Relaxed structures: R-3m Bi2Te3(0001) on Pm-3m TlBr(110)

8 cells of Bi2Te3(0001) on 6 of TlBr(110), with [10-10] along [001]; the film is strained by +3.9% and −4.6% in the plane and +0.7% along its normal. The learned potential PET-MAD placed the film on the substrate, for up to three pairs of terminations. DFT then relaxed up to 6 Å on each side of the interface, with the rest of the substrate held and the rest of the film rigid, and the same atoms of each slab alone.

The interface (48 Bi, 42 Br, 72 Te and 42 Tl atoms), relaxed in r2SCAN+rVV10:
204
Lattice="7.9045 0 0 0 16.768 0 0 0 64" pbc="T T F"
Br 1.959 2.802 7.558
Br 5.911 2.802 7.558
Tl 3.936 5.584 7.553
Tl 7.888 5.584 7.553
Br 1.959 8.392 7.558
Br 5.911 8.392 7.558
Tl 3.936 11.173 7.553
Tl 7.888 11.173 7.553
Br 1.959 13.981 7.558
Br 5.911 13.981 7.558
Tl 3.936 16.762 7.553
Tl 7.888 16.762 7.553
Br 1.966 0.004 10.295
Br 5.918 0.004 10.295
Tl 3.947 2.797 10.304
Tl 7.899 2.797 10.304
Br 1.966 5.594 10.295
Br 5.918 5.594 10.295
Tl 3.947 8.387 10.304
Tl 7.899 8.387 10.304
Br 1.966 11.183 10.295
Br 5.918 11.183 10.295
Tl 3.947 13.976 10.304
Tl 7.899 13.976 10.304
Tl 0 0 13.175
Tl 3.952 0 13.175
Br 1.976 2.795 13.175
Br 5.928 2.795 13.175
Tl 0 5.589 13.175
Tl 3.952 5.589 13.175
Br 1.976 8.384 13.175
Br 5.928 8.384 13.175
Tl 0 11.179 13.175
Tl 3.952 11.179 13.175
Br 1.976 13.973 13.175
Br 5.928 13.973 13.175
Br 1.976 0 15.97
Br 5.928 0 15.97
Tl 0 2.795 15.97
Tl 3.952 2.795 15.97
Br 1.976 5.589 15.97
Br 5.928 5.589 15.97
Tl 0 8.384 15.97
Tl 3.952 8.384 15.97
Br 1.976 11.179 15.97
Br 5.928 11.179 15.97
Tl 0 13.973 15.97
Tl 3.952 13.973 15.97
Tl 0 0 18.765
Tl 3.952 0 18.765
Br 1.976 2.795 18.765
Br 5.928 2.795 18.765
Tl 0 5.589 18.765
Tl 3.952 5.589 18.765
Br 1.976 8.384 18.765
Br 5.928 8.384 18.765
Tl 0 11.179 18.765
Tl 3.952 11.179 18.765
Br 1.976 13.973 18.765
Br 5.928 13.973 18.765
Br 2.015 0 21.627
Tl 0.013 2.803 21.648
Tl 3.963 2.771 21.596
Br 1.977 5.588 21.617
Br 5.933 5.589 21.618
Tl 0.006 8.402 21.59
Br 1.942 11.178 21.622
Br 5.966 11.177 21.629
Tl 0.009 13.936 21.644
Tl 3.96 14.012 21.631
Br 5.893 16.766 21.619
Tl 3.961 8.382 21.655
Tl 3.947 11.265 24.224
Tl 7.895 16.714 24.218
Tl 3.952 5.473 24.281
Tl 0.001 5.704 24.29
Tl 3.947 0.061 24.376
Br 1.97 2.772 24.393
Br 5.947 2.773 24.374
Br 1.998 8.396 24.374
Br 5.919 8.398 24.394
Tl 0.002 11.081 24.366
Br 1.976 13.971 24.391
Br 5.94 13.967 24.39
Te 0.023 0.319 27.71
Te 3.978 2.403 27.658
Te 0.016 4.502 27.685
Te 3.968 6.607 27.688
Te 0.025 8.705 27.657
Te 3.973 10.788 27.707
Te 0.02 12.881 27.659
Te 3.974 14.994 27.661
Bi 2.622 0.314 29.402
Bi 6.51 2.413 29.395
Bi 2.598 4.498 29.39
Bi 6.552 6.61 29.389
Bi 2.556 8.696 29.395
Bi 6.571 10.793 29.4
Bi 2.576 12.9 29.383
Bi 6.529 14.975 29.384
Te 5.151 0.31 31.442
Te 5.144 4.512 31.445
Te 1.191 6.597 31.445
Te 1.197 10.799 31.441
Te 1.191 2.411 31.465
Te 5.144 8.697 31.465
Te 5.14 12.89 31.456
Te 1.188 14.986 31.458
Bi 7.662 0.314 33.499
Bi 3.709 2.41 33.499
Bi 7.662 4.506 33.499
Bi 3.709 6.602 33.499
Bi 7.662 8.698 33.499
Bi 3.709 10.794 33.499
Bi 7.662 12.89 33.499
Bi 3.709 14.986 33.499
Te 2.348 0.315 35.223
Te 6.3 2.411 35.223
Te 2.348 4.507 35.223
Te 6.3 6.603 35.223
Te 2.348 8.699 35.223
Te 6.3 10.795 35.223
Te 2.348 12.891 35.223
Te 6.3 14.987 35.223
Te 5.155 0.311 38.275
Te 1.203 2.407 38.275
Te 5.155 4.503 38.275
Te 1.203 6.599 38.275
Te 5.155 8.695 38.275
Te 1.203 10.791 38.275
Te 5.155 12.887 38.275
Te 1.203 14.983 38.275
Bi 7.744 0.31 39.999
Bi 3.792 2.406 39.999
Bi 7.744 4.502 39.999
Bi 3.792 6.598 39.999
Bi 7.744 8.694 39.999
Bi 3.792 10.79 39.999
Bi 7.744 12.886 39.999
Bi 3.792 14.982 39.999
Te 2.435 0.313 42.049
Te 6.387 2.409 42.049
Te 2.435 4.505 42.049
Te 6.387 6.601 42.049
Te 2.435 8.697 42.049
Te 6.387 10.793 42.049
Te 2.435 12.889 42.049
Te 6.387 14.985 42.049
Bi 5.027 0.314 44.098
Bi 1.075 2.41 44.098
Bi 5.027 4.506 44.098
Bi 1.075 6.602 44.098
Bi 5.027 8.698 44.098
Bi 1.075 10.794 44.098
Bi 5.027 12.89 44.098
Bi 1.075 14.986 44.098
Te 7.617 0.315 45.822
Te 3.665 2.411 45.822
Te 7.617 4.507 45.822
Te 3.665 6.603 45.822
Te 7.617 8.699 45.822
Te 3.665 10.795 45.822
Te 7.617 12.891 45.822
Te 3.665 14.987 45.822
Te 2.521 0.311 48.874
Te 6.473 2.407 48.874
Te 2.521 4.503 48.874
Te 6.473 6.599 48.874
Te 2.521 8.695 48.874
Te 6.473 10.791 48.874
Te 2.521 12.887 48.874
Te 6.473 14.983 48.874
Bi 5.109 0.31 50.598
Bi 1.157 2.406 50.598
Bi 5.109 4.502 50.598
Bi 1.157 6.598 50.598
Bi 5.109 8.694 50.598
Bi 1.157 10.79 50.598
Bi 5.109 12.886 50.598
Bi 1.157 14.982 50.598
Te 7.629 0.312 52.639
Te 3.676 2.408 52.639
Te 7.629 4.504 52.639
Te 3.676 6.6 52.639
Te 7.629 8.696 52.639
Te 3.676 10.792 52.639
Te 7.629 12.888 52.639
Te 3.676 14.984 52.639
Bi 2.264 0.312 54.706
Bi 6.217 2.408 54.706
Bi 2.264 4.504 54.706
Bi 6.217 6.6 54.706
Bi 2.264 8.696 54.706
Bi 6.217 10.792 54.706
Bi 2.264 12.888 54.706
Bi 6.217 14.984 54.706
Te 4.834 0.313 56.417
Te 0.881 2.409 56.417
Te 4.834 4.505 56.417
Te 0.881 6.601 56.417
Te 4.834 8.697 56.417
Te 0.881 10.793 56.417
Te 4.834 12.889 56.417
Te 0.881 14.985 56.417

The strained slab of R-3m Bi2Te3(0001) alone (48 Bi and 72 Te atoms), relaxed in r2SCAN+rVV10:
120
Lattice="7.9045 0 0 0 16.768 0 0 0 43.2" pbc="T T F"
Te 0.029 0.314 7.232
Te 3.982 2.41 7.232
Te 0.029 4.506 7.232
Te 3.982 6.602 7.232
Te 0.029 8.698 7.232
Te 3.982 10.794 7.232
Te 0.029 12.89 7.232
Te 3.982 14.986 7.232
Bi 2.599 0.316 8.943
Bi 6.551 2.412 8.943
Bi 2.599 4.508 8.943
Bi 6.551 6.604 8.943
Bi 2.599 8.7 8.943
Bi 6.551 10.796 8.943
Bi 2.599 12.892 8.943
Bi 6.551 14.988 8.943
Te 5.141 0.315 11.009
Te 1.188 2.411 11.009
Te 5.141 4.507 11.009
Te 1.188 6.603 11.009
Te 5.141 8.699 11.009
Te 1.188 10.795 11.009
Te 5.141 12.891 11.009
Te 1.188 14.987 11.009
Bi 7.654 0.314 13.05
Bi 3.702 2.41 13.05
Bi 7.654 4.506 13.05
Bi 3.702 6.602 13.05
Bi 7.654 8.698 13.05
Bi 3.702 10.794 13.05
Bi 7.654 12.89 13.05
Bi 3.702 14.986 13.05
Te 2.34 0.315 14.774
Te 6.292 2.411 14.774
Te 2.34 4.507 14.774
Te 6.292 6.603 14.774
Te 2.34 8.699 14.774
Te 6.292 10.795 14.774
Te 2.34 12.891 14.774
Te 6.292 14.987 14.774
Te 5.147 0.311 17.826
Te 1.195 2.407 17.826
Te 5.147 4.503 17.826
Te 1.195 6.599 17.826
Te 5.147 8.695 17.826
Te 1.195 10.791 17.826
Te 5.147 12.887 17.826
Te 1.195 14.983 17.826
Bi 7.736 0.311 19.55
Bi 3.784 2.407 19.55
Bi 7.736 4.503 19.55
Bi 3.784 6.599 19.55
Bi 7.736 8.695 19.55
Bi 3.784 10.791 19.55
Bi 7.736 12.887 19.55
Bi 3.784 14.983 19.55
Te 2.427 0.313 21.6
Te 6.379 2.409 21.6
Te 2.427 4.505 21.6
Te 6.379 6.601 21.6
Te 2.427 8.697 21.6
Te 6.379 10.793 21.6
Te 2.427 12.889 21.6
Te 6.379 14.985 21.6
Bi 5.019 0.314 23.649
Bi 1.067 2.41 23.649
Bi 5.019 4.506 23.649
Bi 1.067 6.602 23.649
Bi 5.019 8.698 23.649
Bi 1.067 10.794 23.649
Bi 5.019 12.89 23.649
Bi 1.067 14.986 23.649
Te 7.609 0.315 25.373
Te 3.657 2.411 25.373
Te 7.609 4.507 25.373
Te 3.657 6.603 25.373
Te 7.609 8.699 25.373
Te 3.657 10.795 25.373
Te 7.609 12.891 25.373
Te 3.657 14.987 25.373
Te 2.513 0.311 28.425
Te 6.465 2.407 28.425
Te 2.513 4.503 28.425
Te 6.465 6.599 28.425
Te 2.513 8.695 28.425
Te 6.465 10.791 28.425
Te 2.513 12.887 28.425
Te 6.465 14.983 28.425
Bi 5.102 0.311 30.149
Bi 1.149 2.407 30.149
Bi 5.102 4.503 30.149
Bi 1.149 6.599 30.149
Bi 5.102 8.695 30.149
Bi 1.149 10.791 30.149
Bi 5.102 12.887 30.149
Bi 1.149 14.983 30.149
Te 7.621 0.312 32.19
Te 3.669 2.408 32.19
Te 7.621 4.504 32.19
Te 3.669 6.6 32.19
Te 7.621 8.696 32.19
Te 3.669 10.792 32.19
Te 7.621 12.888 32.19
Te 3.669 14.984 32.19
Bi 2.256 0.313 34.258
Bi 6.209 2.409 34.258
Bi 2.256 4.505 34.258
Bi 6.209 6.601 34.258
Bi 2.256 8.697 34.258
Bi 6.209 10.793 34.258
Bi 2.256 12.889 34.258
Bi 6.209 14.985 34.258
Te 4.826 0.313 35.968
Te 0.874 2.409 35.968
Te 4.826 4.505 35.968
Te 0.874 6.601 35.968
Te 4.826 8.697 35.968
Te 0.874 10.793 35.968
Te 4.826 12.889 35.968
Te 0.874 14.985 35.968
